Relaxed surfaces of AlAuF8 (Pccn)

Miller indices refer to the conventional cell with roughly a = 4.9 Å, b = 5.0 Å, c = 20.8 Å. A slab's termination, or an adsorbate's site, needn't be the most stable one. Unless it was free, the lattice is the bulk crystal's, which may come from another functional.

A (001) slab (4 Al, 4 Au and 32 F atoms), relaxed in r2SCAN+rVV10:
40
Lattice="4.9098 0 0 0 5.0277 0 0 0 33.3419" pbc="T T F"
F 2.947 2.668 7.11
F 4.418 4.874 7.11
Au 3.682 3.771 8.414
F 0.32 2.662 8.468
F 2.135 4.88 8.468
F 2.904 2.531 9.77
F 4.46 5.011 9.77
F 1.227 1.257 11.19
F 1.227 3.771 11.238
Al 0 0 11.531
Al 2.455 2.514 11.531
F 3.682 1.257 11.824
F 3.682 3.771 11.873
F 0.447 0.016 13.292
F 2.008 2.498 13.292
F 2.774 0.146 14.589
Au 1.227 1.257 14.646
F 4.591 2.368 14.589
F 0.486 0.158 15.952
F 1.969 2.355 15.952
F 4.424 2.672 17.39
F 2.941 4.869 17.39
Au 3.682 3.771 18.696
F 2.136 2.66 18.753
F 0.319 4.881 18.753
F 4.463 2.53 20.05
F 2.902 5.012 20.05
F 1.227 1.257 21.469
F 1.227 3.771 21.518
Al 2.455 0 21.811
Al 0 2.514 21.811
F 3.682 1.257 22.104
F 3.682 3.771 22.152
F 2.006 0.017 23.572
F 0.449 2.497 23.572
F 4.59 0.148 24.874
Au 1.227 1.257 24.928
F 2.775 2.366 24.874
F 1.963 0.154 26.232
F 0.492 2.36 26.232

A (001) slab (8 Al, 8 Au and 64 F atoms), relaxed in r2SCAN+rVV10 with the first 44 atoms held:
80
Lattice="4.9098 0 0 0 5.0277 0 0 0 53.9023" pbc="T T F"
F 0.486 0.159 15.952
F 1.969 2.355 15.952
F 4.424 2.673 17.39
F 2.941 4.869 17.39
Au 3.682 3.771 18.696
F 2.136 2.66 18.753
F 0.319 4.881 18.753
F 4.464 2.53 20.05
F 2.901 5.012 20.05
F 1.227 1.257 21.471
F 1.227 3.771 21.519
Al 2.455 0 21.811
Al 0 2.514 21.811
F 3.682 1.257 22.103
F 3.682 3.771 22.151
F 2.009 0.016 23.573
F 0.446 2.498 23.573
F 4.591 0.146 24.869
Au 1.227 1.257 24.926
F 2.774 2.367 24.869
F 1.969 0.159 26.232
F 0.486 2.355 26.232
F 2.941 2.673 27.67
F 4.424 4.869 27.67
F 0.319 2.66 29.034
Au 3.682 3.771 28.976
F 2.136 4.881 29.034
F 2.901 2.53 30.33
F 4.464 5.012 30.33
F 1.227 1.257 31.751
F 1.227 3.771 31.799
Al 0 0 32.091
Al 2.455 2.514 32.091
F 3.682 1.257 32.383
F 3.682 3.771 32.431
F 0.446 0.016 33.853
F 2.009 2.498 33.853
F 2.774 0.146 35.149
F 4.591 2.367 35.149
Au 1.227 1.257 35.206
F 0.486 0.159 36.512
F 1.969 2.355 36.512
F 4.424 2.673 37.951
F 2.941 4.869 37.951
F 2.947 2.668 7.11
F 4.418 4.874 7.11
Au 3.682 3.771 8.414
F 0.32 2.662 8.468
F 2.135 4.88 8.468
F 2.904 2.531 9.77
F 4.46 5.011 9.77
F 1.227 1.257 11.19
F 1.227 3.771 11.238
Al 0 0 11.531
Al 2.455 2.514 11.531
F 3.682 1.257 11.824
F 3.682 3.771 11.873
F 0.447 0.016 13.292
F 2.008 2.498 13.292
F 2.774 0.146 14.589
Au 1.227 1.257 14.646
F 4.591 2.368 14.589
F 2.136 2.66 39.314
Au 3.682 3.771 39.256
F 0.319 4.881 39.314
F 4.463 2.53 40.61
F 2.902 5.012 40.61
F 1.227 1.257 42.029
F 1.227 3.771 42.078
Al 2.455 0 42.371
Al 0 2.514 42.371
F 3.682 1.257 42.664
F 3.682 3.771 42.712
F 2.006 0.017 44.133
F 0.449 2.497 44.133
F 4.59 0.148 45.435
F 2.775 2.366 45.435
Au 1.227 1.257 45.489
F 1.963 0.154 46.792
F 0.492 2.36 46.792
